Relaxed structures from a DFT study of CH3C(C)CCH2 adsorbed on Ru/Si-terminated CsCl-type RuSi(110)

They can include metastable forms and reference structures, such as a clean host or a free molecule. Learned potentials proposed many of the starting structures, and made any amorphous part.

A slab (C5H5Ru32Si32), relaxed in rev-vdW-DF2 with the first 32 atoms held:
74
Lattice="10.1525 0 0 -3.3842 9.5719 0 0 0 22.5" pbc="T T F"
Ru 0.846 1.196 6
Si 3.384 1.196 6
Ru 5.922 1.196 6
Si 8.46 1.196 6
Si 0 3.59 6
Ru 2.538 3.59 6
Si 5.076 3.59 6
Ru 7.614 3.59 6
Ru -0.846 5.982 6
Si 1.692 5.982 6
Ru 4.23 5.982 6
Si 6.768 5.982 6
Si -1.692 8.375 6
Ru 0.846 8.375 6
Si 3.384 8.375 6
Ru 5.922 8.375 6
Si 0 0 8.072
Ru 2.538 0 8.072
Si 5.076 0 8.072
Ru 7.614 0 8.072
Ru -0.846 2.393 8.072
Si 1.692 2.393 8.072
Ru 4.23 2.393 8.072
Si 6.768 2.393 8.072
Si -1.692 4.786 8.072
Ru 0.846 4.786 8.072
Si 3.384 4.786 8.072
Ru 5.922 4.786 8.072
Ru -2.538 7.179 8.072
Si 0 7.179 8.072
Ru 2.538 7.179 8.072
Si 5.076 7.179 8.072
Ru 0.823 1.233 10.075
Si 3.338 1.221 10.148
Ru 2.518 3.624 10.069
Ru 7.647 3.583 10.099
Ru -0.82 6 10.082
Ru 4.227 5.993 10.097
Ru 0.889 8.396 10.148
Ru 5.943 8.37 10.069
Ru 5.945 1.213 10.184
Si 8.474 1.202 10.21
Si 0.012 3.607 10.193
Si 5.056 3.596 10.163
Si 1.689 5.984 10.176
Si 6.785 5.964 10.172
Si 3.381 8.345 10.17
Si -1.701 8.351 10.154
Ru 4.072 2.459 12.117
Ru 5.925 4.743 12.115
Ru 0.838 4.835 12.133
Ru -2.501 7.115 12.13
Ru 4.4 9.419 12.137
Ru -0.925 9.55 12.083
Ru 9.319 2.349 12.204
Si 8.44 4.708 12.235
Ru 2.651 7.169 12.219
Si -3.338 9.492 12.248
Si 4.812 0.154 12.256
Si 1.584 2.349 12.293
Si 3.388 4.853 12.311
Si 5.178 7.088 12.256
Si 0.046 7.218 12.268
Si 6.5 2.398 12.406
C 2.7 8.961 13.336
C 7.375 1.432 13.798
C 7.024 0.07 14.185
C 8.543 2.167 14.279
H 8.334 3.173 14.66
H 9.237 1.624 14.932
H 4.08 7.899 15.362
C 4.242 8.984 15.4
H 5.32 9.175 15.495
H 3.752 9.375 16.308

A slab (C5H5Ru32Si32), relaxed in rev-vdW-DF2 with the first 32 atoms held:
74
Lattice="10.1525 0 0 -3.3842 9.5719 0 0 0 22.5" pbc="T T F"
Ru 0.846 1.196 6
Si 3.384 1.196 6
Ru 5.922 1.196 6
Si 8.46 1.196 6
Si 0 3.59 6
Ru 2.538 3.59 6
Si 5.076 3.59 6
Ru 7.614 3.59 6
Ru -0.846 5.982 6
Si 1.692 5.982 6
Ru 4.23 5.982 6
Si 6.768 5.982 6
Si -1.692 8.375 6
Ru 0.846 8.375 6
Si 3.384 8.375 6
Ru 5.922 8.375 6
Si 0 0 8.072
Ru 2.538 0 8.072
Si 5.076 0 8.072
Ru 7.614 0 8.072
Ru -0.846 2.393 8.072
Si 1.692 2.393 8.072
Ru 4.23 2.393 8.072
Si 6.768 2.393 8.072
Si -1.692 4.786 8.072
Ru 0.846 4.786 8.072
Si 3.384 4.786 8.072
Ru 5.922 4.786 8.072
Ru -2.538 7.179 8.072
Si 0 7.179 8.072
Ru 2.538 7.179 8.072
Si 5.076 7.179 8.072
Ru 0.842 1.163 10.043
Ru 2.529 3.597 10.029
Ru 4.241 6.02 10.035
Ru 5.934 1.212 10.077
Si 8.45 1.175 10.124
Ru -0.825 5.961 10.141
Ru 0.846 8.382 10.094
Ru 5.907 8.382 10.072
Si 3.352 1.219 10.203
Si 0.03 3.559 10.174
Si 5.033 3.603 10.185
Ru 7.645 3.609 10.16
Si 1.732 5.984 10.183
Si 6.744 6.007 10.161
Si -1.695 8.39 10.179
Si 3.394 8.375 10.185
Ru 7.644 0.045 12.111
Ru -0.713 2.308 12.136
Ru 4.221 2.386 12.121
Ru 5.817 4.824 12.118
Ru 2.558 7.171 12.128
Ru 7.562 7.237 12.112
Si 5.112 0.005 12.232
Si 6.77 2.422 12.221
Ru 0.933 4.715 12.164
Si -0.024 7.155 12.199
Ru -0.824 9.564 12.16
Si 0.063 0.042 12.337
Si 5.042 7.187 12.258
Si 8.187 4.926 12.372
Si 1.768 2.339 12.82
Si 3.405 4.737 12.835
C -0.692 3.977 13.32
C 1.57 3.714 14.143
C 0.289 4.342 14.304
C 2.847 4.327 14.657
H -0.857 5.994 15.089
H 3.516 3.628 15.176
H 2.706 5.235 15.26
C -0.028 5.337 15.389
H 0.834 5.959 15.661
H -0.346 4.788 16.291
